Relaxed structures from a DFT study of cyclo[CH2CH2CH2CH2CH2CH2] adsorbed on Rh(111)

They can include metastable forms and reference structures, such as a clean host or a free molecule. Learned potentials proposed many of the starting structures, and made any amorphous part.

A slab (C6H12Rh64), relaxed in rev-vdW-DF2 with the first 32 atoms held:
82
Lattice="10.7803 0 0 -5.3901 9.336 0 0 0 25" pbc="T T F"
Rh 0 1.556 6
Rh 2.695 1.556 6
Rh 5.39 1.556 6
Rh 8.085 1.556 6
Rh -1.347 3.89 6
Rh 1.347 3.89 6
Rh 4.043 3.89 6
Rh 6.738 3.89 6
Rh -2.695 6.224 6
Rh 0 6.224 6
Rh 2.695 6.224 6
Rh 5.39 6.224 6
Rh -4.043 8.558 6
Rh -1.348 8.558 6
Rh 1.348 8.558 6
Rh 4.043 8.558 6
Rh 1.347 0.778 8.2
Rh 4.043 0.778 8.2
Rh 6.738 0.778 8.2
Rh 9.433 0.778 8.2
Rh 0 3.112 8.2
Rh 2.695 3.112 8.2
Rh 5.39 3.112 8.2
Rh 8.085 3.112 8.2
Rh -1.347 5.446 8.2
Rh 1.347 5.446 8.2
Rh 4.043 5.446 8.2
Rh 6.738 5.446 8.2
Rh -2.695 7.78 8.2
Rh 0 7.78 8.2
Rh 2.695 7.78 8.2
Rh 5.39 7.78 8.2
Rh 2.69 0.003 10.37
Rh 5.384 0.004 10.37
Rh 8.079 0.004 10.364
Rh 10.775 0.004 10.364
Rh 1.345 2.335 10.368
Rh 4.037 2.337 10.37
Rh 6.729 2.336 10.368
Rh 9.427 2.337 10.363
Rh -0.006 4.671 10.363
Rh 2.689 4.671 10.364
Rh 5.384 4.671 10.364
Rh 8.08 4.671 10.363
Rh -1.353 7.008 10.368
Rh 1.341 7.006 10.364
Rh 4.037 7.006 10.366
Rh 6.732 7.006 10.364
Rh -0.015 1.56 12.529
Rh 2.678 1.566 12.546
Rh 5.391 1.566 12.546
Rh 8.084 1.56 12.529
Rh -1.356 3.895 12.532
Rh 1.337 3.901 12.529
Rh 4.034 3.906 12.527
Rh 6.732 3.9 12.529
Rh -2.706 6.224 12.529
Rh -0.004 6.223 12.529
Rh 2.687 6.229 12.533
Rh 5.382 6.229 12.533
Rh -4.06 8.557 12.527
Rh -1.355 8.552 12.546
Rh 1.349 8.557 12.527
Rh 4.035 8.562 12.533
H 2.72 1.534 14.658
H 5.342 1.544 14.655
H -1.35 8.603 14.655
C 2.77 1.505 15.787
C 5.295 1.515 15.785
H 4.026 3.276 15.816
C -1.349 8.659 15.784
H -3.511 8.861 15.814
H 0.811 8.878 15.81
H 1.858 2.027 16.119
H 6.204 2.044 16.115
H -1.344 7.608 16.115
C 2.767 0.041 16.22
C 5.311 0.051 16.217
C 4.03 2.249 16.221
H 5.394 0.004 17.32
H 4.031 2.342 17.323
H -2.704 9.329 17.323

A slab (C6H12Rh64), relaxed in rev-vdW-DF2 with the first 32 atoms held:
82
Lattice="10.7803 0 0 -5.3901 9.336 0 0 0 25" pbc="T T F"
Rh 0 1.556 6
Rh 2.695 1.556 6
Rh 5.39 1.556 6
Rh 8.085 1.556 6
Rh -1.347 3.89 6
Rh 1.347 3.89 6
Rh 4.043 3.89 6
Rh 6.738 3.89 6
Rh -2.695 6.224 6
Rh 0 6.224 6
Rh 2.695 6.224 6
Rh 5.39 6.224 6
Rh -4.043 8.558 6
Rh -1.348 8.558 6
Rh 1.348 8.558 6
Rh 4.043 8.558 6
Rh 1.347 0.778 8.2
Rh 4.043 0.778 8.2
Rh 6.738 0.778 8.2
Rh 9.433 0.778 8.2
Rh 0 3.112 8.2
Rh 2.695 3.112 8.2
Rh 5.39 3.112 8.2
Rh 8.085 3.112 8.2
Rh -1.347 5.446 8.2
Rh 1.347 5.446 8.2
Rh 4.043 5.446 8.2
Rh 6.738 5.446 8.2
Rh -2.695 7.78 8.2
Rh 0 7.78 8.2
Rh 2.695 7.78 8.2
Rh 5.39 7.78 8.2
Rh 2.69 0.003 10.364
Rh 5.384 0.003 10.363
Rh 8.08 0.003 10.365
Rh 10.774 0.004 10.364
Rh 1.342 2.339 10.365
Rh 4.037 2.338 10.366
Rh 6.731 2.338 10.365
Rh 9.427 2.338 10.367
Rh -0.005 4.672 10.366
Rh 2.692 4.672 10.375
Rh 5.384 4.671 10.37
Rh 8.08 4.672 10.365
Rh -1.353 7.005 10.364
Rh 1.342 7.005 10.367
Rh 4.037 7.004 10.369
Rh 6.732 7.005 10.366
Rh -0.009 1.56 12.533
Rh 2.685 1.553 12.526
Rh 5.386 1.555 12.528
Rh 8.077 1.562 12.534
Rh -1.356 3.895 12.534
Rh 1.329 3.89 12.535
Rh 4.038 3.887 12.545
Rh 6.737 3.893 12.53
Rh -2.701 6.229 12.533
Rh -0.014 6.229 12.531
Rh 2.682 6.238 12.546
Rh 5.391 6.235 12.537
Rh -4.049 8.565 12.532
Rh -1.356 8.562 12.533
Rh 1.337 8.569 12.529
Rh 4.037 8.574 12.527
H 3.946 3.855 14.601
H 2.821 6.268 14.622
H 5.111 6.303 14.99
H 1.708 3.835 15.187
C 3.809 3.726 15.718
C 3.067 6.427 15.716
H 4.053 2.669 15.9
C 4.556 6.12 15.94
H 2.842 7.49 15.893
C 2.346 4.04 16.072
H 5.834 4.372 16.172
C 4.796 4.672 16.392
H 1.097 5.798 16.382
C 2.15 5.501 16.509
H 4.987 6.825 16.67
H 1.992 3.358 16.863
H 4.673 4.591 17.488
H 2.379 5.611 17.584

A slab (C6H12Rh64), relaxed in rev-vdW-DF2 with the first 32 atoms held:
82
Lattice="10.7803 0 0 -5.3901 9.336 0 0 0 25" pbc="T T F"
Rh 0 1.556 6
Rh 2.695 1.556 6
Rh 5.39 1.556 6
Rh 8.085 1.556 6
Rh -1.347 3.89 6
Rh 1.347 3.89 6
Rh 4.043 3.89 6
Rh 6.738 3.89 6
Rh -2.695 6.224 6
Rh 0 6.224 6
Rh 2.695 6.224 6
Rh 5.39 6.224 6
Rh -4.043 8.558 6
Rh -1.348 8.558 6
Rh 1.348 8.558 6
Rh 4.043 8.558 6
Rh 1.347 0.778 8.2
Rh 4.043 0.778 8.2
Rh 6.738 0.778 8.2
Rh 9.433 0.778 8.2
Rh 0 3.112 8.2
Rh 2.695 3.112 8.2
Rh 5.39 3.112 8.2
Rh 8.085 3.112 8.2
Rh -1.347 5.446 8.2
Rh 1.347 5.446 8.2
Rh 4.043 5.446 8.2
Rh 6.738 5.446 8.2
Rh -2.695 7.78 8.2
Rh 0 7.78 8.2
Rh 2.695 7.78 8.2
Rh 5.39 7.78 8.2
Rh 2.691 0.002 10.368
Rh 5.383 0.002 10.368
Rh 8.08 0.004 10.363
Rh 10.775 0.003 10.363
Rh 1.342 2.337 10.364
Rh 4.037 2.337 10.366
Rh 6.732 2.338 10.364
Rh 9.427 2.337 10.363
Rh -0.006 4.673 10.368
Rh 2.689 4.672 10.366
Rh 5.384 4.672 10.366
Rh 8.08 4.673 10.368
Rh -1.353 7.005 10.372
Rh 1.34 7.005 10.368
Rh 4.037 7.005 10.364
Rh 6.734 7.005 10.368
Rh -0.009 1.561 12.533
Rh 2.684 1.567 12.53
Rh 5.385 1.566 12.53
Rh 8.077 1.561 12.533
Rh -1.355 3.885 12.528
Rh 1.343 3.889 12.53
Rh 4.035 3.895 12.534
Rh 6.727 3.89 12.53
Rh -2.714 6.223 12.546
Rh 0.003 6.222 12.545
Rh 2.694 6.229 12.53
Rh 5.376 6.228 12.531
Rh -4.06 8.568 12.529
Rh -1.355 8.575 12.545
Rh 1.349 8.568 12.528
Rh 4.035 8.563 12.533
H -0.037 6.248 14.666
H -2.664 6.262 14.676
H -1.339 8.531 14.667
H -1.355 4.521 15.829
C -2.608 6.293 15.803
C -0.083 6.279 15.794
H -3.495 8.274 15.831
H 0.825 8.251 15.811
C -1.334 8.473 15.796
H 4.063 0.188 16.128
H 0.825 5.751 16.125
H 7.261 5.773 16.142
C -1.348 5.547 16.234
C -0.064 7.744 16.224
C -2.608 7.757 16.235
H -1.344 5.453 17.336
H -2.687 7.807 17.338
H 0.025 7.794 17.326
